Relaxed crystal structures

Lu2NiZn (Fm-3m), relaxed in r2SCAN:
{"group": "Fm-3m", "cell": {"a": 6.728}, "sites": [["Ni", "4a", 0, 0, 0], ["Zn", "4b", 0.5, 0.5, 0.5], ["Lu", "8c", 0.25, 0.25, 0.25]]}

LuMg2Ni (Fm-3m), relaxed in PBEsol:
{"group": "Fm-3m", "cell": {"a": 6.652}, "sites": [["Lu", "4a", 0, 0, 0], ["Ni", "4b", 0.5, 0.5, 0.5], ["Mg", "8c", 0.25, 0.25, 0.25]]}

Lu2NiRu (Fm-3m), relaxed in PBEsol:
{"group": "Fm-3m", "cell": {"a": 6.536}, "sites": [["Ni", "4a", 0, 0, 0], ["Ru", "4b", 0.5, 0.5, 0.5], ["Lu", "8c", 0.25, 0.25, 0.25]]}

Lu2NiSn6 (Cmmm), no spin, relaxed in r2SCAN:
{"group": "Cmmm", "cell": {"a": 4.3, "b": 22.442, "c": 4.353}, "sites": [["Ni", "2c", 0.5, 0, 0.5], ["Lu", "4i", 0, 0.1771, 0], ["Sn", "4i", 0, 0.4303, 0], ["Sn", "4j", 0, 0.0705, 0.5], ["Sn", "4j", 0, 0.2948, 0.5]]}

LuNiSn4 (Cmcm), relaxed in r2SCAN:
{"group": "Cmcm", "cell": {"a": 4.375, "b": 28.631, "c": 4.317}, "sites": [["Lu", "4c", 0, 0.0569, 0.25], ["Ni", "4c", 0, 0.3029, 0.25], ["Sn", "4c", 0, 0.465, 0.25], ["Sn", "4c", 0, 0.6406, 0.25], ["Sn", "4c", 0, 0.8589, 0.25], ["Sn", "4c", 0, 0.7505, 0.25]]}

Lu2NiIr (Fm-3m), relaxed in PBEsol:
{"group": "Fm-3m", "cell": {"a": 6.573}, "sites": [["Ni", "4a", 0, 0, 0], ["Ir", "4b", 0.5, 0.5, 0.5], ["Lu", "8c", 0.25, 0.25, 0.25]]}

LuNi2In7 (I4/mmm), relaxed in r2SCAN:
{"group": "I4/mmm", "cell": {"a": 4.46, "c": 21.155}, "sites": [["Lu", "2b", 0, 0, 0.5], ["Ni", "4e", 0, 0, 0.3269], ["In", "2a", 0, 0, 0], ["In", "4d", 0, 0.5, 0.25], ["In", "8g", 0, 0.5, 0.1086]]}

LuNiSn4 (Cmcm), relaxed in PBEsol:
{"group": "Cmcm", "cell": {"a": 4.364, "b": 28.117, "c": 4.296}, "sites": [["Lu", "4c", 0, 0.0552, 0.25], ["Ni", "4c", 0, 0.3037, 0.25], ["Sn", "4c", 0, 0.464, 0.25], ["Sn", "4c", 0, 0.6391, 0.25], ["Sn", "4c", 0, 0.8604, 0.25], ["Sn", "4c", 0, 0.7505, 0.25]]}

LuNiGa4 (Cmcm), relaxed in PBEsol:
{"group": "Cmcm", "cell": {"a": 3.999, "b": 14.818, "c": 6.51}, "sites": [["Lu", "4c", 0, 0.3774, 0.25], ["Ni", "4c", 0, 0.7243, 0.25], ["Ga", "4a", 0, 0, 0], ["Ga", "4c", 0, 0.5674, 0.25], ["Ga", "8f", 0, 0.1838, 0.0507]]}
